Relaxed surfaces of Fe4Sb5Te3 (P1)

Miller indices refer to the conventional cell with roughly a = 6.5 Å, b = 6.4 Å, c = 6.6 Å, alpha = 90.0°, beta = 116.9°, gamma = 90.0°. A slab's termination, or an adsorbate's site, needn't be the most stable one. Unless it was free, the lattice is the bulk crystal's, which may come from another functional.

A (100) slab (8 Fe, 10 Sb and 6 Te atoms, net moment 0.2 μB), relaxed in RPBE with the first 12 atoms held:
24
Lattice="6.4998 0 0 0.0332 6.6516 0 0 0 24.4099" pbc="T T F"
Sb 5.514 1.391 10.068
Sb 4.242 4.716 10.088
Fe 3.246 2.391 10.721
Fe 0.036 5.722 10.742
Te 2.353 0.025 11.307
Te 0.915 3.332 11.299
Sb 4.2 2.949 13.103
Te 5.64 6.281 13.12
Fe 3.261 0.56 13.672
Fe 0.031 3.908 13.668
Sb 1.007 1.589 14.314
Sb 2.351 4.846 14.281
Te 5.573 3.172 6.971
Sb 4.185 6.474 7.208
Fe 6.409 0.865 7.789
Fe 3.327 4.135 7.819
Sb 0.953 5.204 8.128
Sb 2.298 1.834 8.216
Sb 4.198 1.13 16.149
Sb 5.598 4.434 16.178
Fe 0.101 2.132 16.582
Fe 3.185 5.472 16.573
Te 2.36 3.121 17.375
Te 0.926 6.451 17.389

A (100) slab (8 Fe, 10 Sb and 6 Te atoms, net moment 0.2 μB), relaxed in RPBE with the first 12 atoms held:
24
Lattice="6.4998 0 0 0.0332 6.6516 0 0 0 24.4099" pbc="T T F"
Te 5.573 3.172 5.721
Sb 4.185 6.474 5.958
Fe 6.409 0.865 6.539
Fe 3.327 4.135 6.569
Sb 0.953 5.204 6.878
Sb 2.298 1.834 6.966
Sb 5.514 1.391 8.818
Sb 4.242 4.716 8.838
Fe 3.246 2.391 9.471
Fe 0.036 5.722 9.492
Te 0.915 3.332 10.049
Te 2.353 0.025 10.057
Sb 4.208 2.945 11.855
Te 5.633 6.285 11.862
Fe 3.272 0.58 12.408
Fe 6.507 3.932 12.42
Sb 2.304 4.885 12.932
Sb 1.043 1.617 12.972
Sb 4.197 1.17 14.864
Sb 5.591 4.478 14.897
Fe 0.111 2.18 15.249
Fe 3.169 5.518 15.235
Te 2.36 3.176 16.057
Te 0.921 6.505 16.075

A (100) slab with CO2H added as an adsorbate (1 C, 8 Fe, 1 H, 2 O, 10 Sb and 6 Te atoms, net moment 1.6 μB), relaxed in RPBE with the first 12 atoms held:
28
Lattice="6.4998 0 0 0.0332 6.6516 0 0 0 24.4099" pbc="T T F"
Te 2.36 3.121 5.785
Te 0.926 6.451 5.77
Fe 0.101 2.132 6.578
Fe 3.185 5.472 6.587
Sb 4.198 1.13 7.011
Sb 5.598 4.434 6.982
Sb 1.007 1.589 8.846
Sb 2.351 4.846 8.879
Fe 3.261 0.56 9.488
Fe 0.031 3.908 9.492
Te 5.64 6.281 10.04
Sb 4.2 2.949 10.057
Te 2.385 6.649 11.829
Te 0.903 3.309 11.851
Fe 3.222 2.345 12.443
Fe 0.057 5.696 12.416
Sb 4.28 4.657 12.919
Sb 5.482 1.357 13.045
Sb 2.233 1.695 14.927
Sb 0.989 4.993 14.889
Fe 3.34 3.944 15.149
Fe 6.448 0.598 15.249
Sb 4.2 6.272 15.71
Te 5.572 3.015 16.042
C 6.437 0.253 17.172
O 5.444 6.49 17.802
O 1.048 0.466 17.938
H 0.807 0.232 18.861

A (100) slab with CO2H added as an adsorbate (1 C, 8 Fe, 1 H, 2 O, 10 Sb and 6 Te atoms, net moment 0.5 μB), relaxed in RPBE with the first 12 atoms held:
28
Lattice="6.4998 0 0 0.0332 6.6516 0 0 0 24.4099" pbc="T T F"
Te 2.36 3.121 5.785
Te 0.926 6.451 5.77
Fe 0.101 2.132 6.578
Fe 3.185 5.472 6.587
Sb 4.198 1.13 7.011
Sb 5.598 4.434 6.982
Sb 1.007 1.589 8.846
Sb 2.351 4.846 8.879
Fe 3.261 0.56 9.488
Fe 0.031 3.908 9.492
Te 5.64 6.281 10.04
Sb 4.2 2.949 10.057
Te 0.922 3.32 11.845
Te 2.397 6.64 11.848
Fe 3.229 2.365 12.427
Fe 0.059 5.676 12.391
Sb 5.491 1.355 12.978
Sb 4.293 4.66 13.032
Sb 2.318 1.736 14.847
Sb 0.979 5.096 14.938
Fe 6.431 0.763 15.214
Fe 3.291 4.017 15.418
Sb 4.247 6.359 15.762
Te 5.637 3.076 16.034
C 2.741 3.753 17.328
O 2.891 2.473 17.863
O 2.315 4.642 18.052
H 2.602 2.539 18.801

A (100) slab with CO2H added as an adsorbate (1 C, 8 Fe, 1 H, 2 O, 10 Sb and 6 Te atoms, net moment 2.1 μB), relaxed in RPBE with the first 12 atoms held:
28
Lattice="6.4998 0 0 0.0332 6.6516 0 0 0 24.4099" pbc="T T F"
Te 5.573 3.172 5.721
Sb 4.185 6.474 5.958
Fe 6.409 0.865 6.539
Fe 3.327 4.135 6.569
Sb 0.953 5.204 6.878
Sb 2.298 1.834 6.966
Sb 5.514 1.391 8.818
Sb 4.242 4.716 8.838
Fe 3.246 2.391 9.471
Fe 0.036 5.722 9.492
Te 0.915 3.332 10.049
Te 2.353 0.025 10.057
Te 5.622 6.306 11.849
Sb 4.182 2.987 11.855
Fe 3.267 0.586 12.419
Fe 6.506 3.958 12.382
Sb 1.032 1.637 12.923
Sb 2.304 4.904 13.021
Sb 4.138 1.356 14.827
Sb 5.521 4.668 14.811
Fe 0.077 2.386 15.118
Fe 3.197 5.749 15.283
Te 0.843 0.036 15.869
Te 2.286 3.351 16.031
C 3.831 5.845 17.183
O 4.779 5.216 17.657
O 3.094 0.036 18.032
H 3.55 6.594 18.914

A (100) slab with CO2H added as an adsorbate (1 C, 8 Fe, 1 H, 2 O, 10 Sb and 6 Te atoms, net moment 0.1 μB), relaxed in RPBE with the first 12 atoms held:
28
Lattice="6.4998 0 0 0.0332 6.6516 0 0 0 24.4099" pbc="T T F"
Te 2.36 3.121 5.785
Te 0.926 6.451 5.77
Fe 0.101 2.132 6.578
Fe 3.185 5.472 6.587
Sb 4.198 1.13 7.011
Sb 5.598 4.434 6.982
Sb 1.007 1.589 8.846
Sb 2.351 4.846 8.879
Fe 3.261 0.56 9.488
Fe 0.031 3.908 9.492
Te 5.64 6.281 10.04
Sb 4.2 2.949 10.057
Te 0.924 3.314 11.839
Te 2.391 6.622 11.845
Fe 3.233 2.326 12.379
Fe 0.051 5.677 12.411
Sb 5.503 1.365 12.976
Sb 4.27 4.627 13.033
Sb 2.33 1.856 14.898
Sb 1.012 5.213 14.9
Fe 6.481 0.877 15.213
Fe 3.351 4.174 15.394
Sb 4.292 6.498 15.772
Te 5.683 3.164 16.023
O 2.87 4.233 17.412
O 3.723 6.289 17.962
C 3.136 5.176 18.211
H 2.826 5.034 19.265
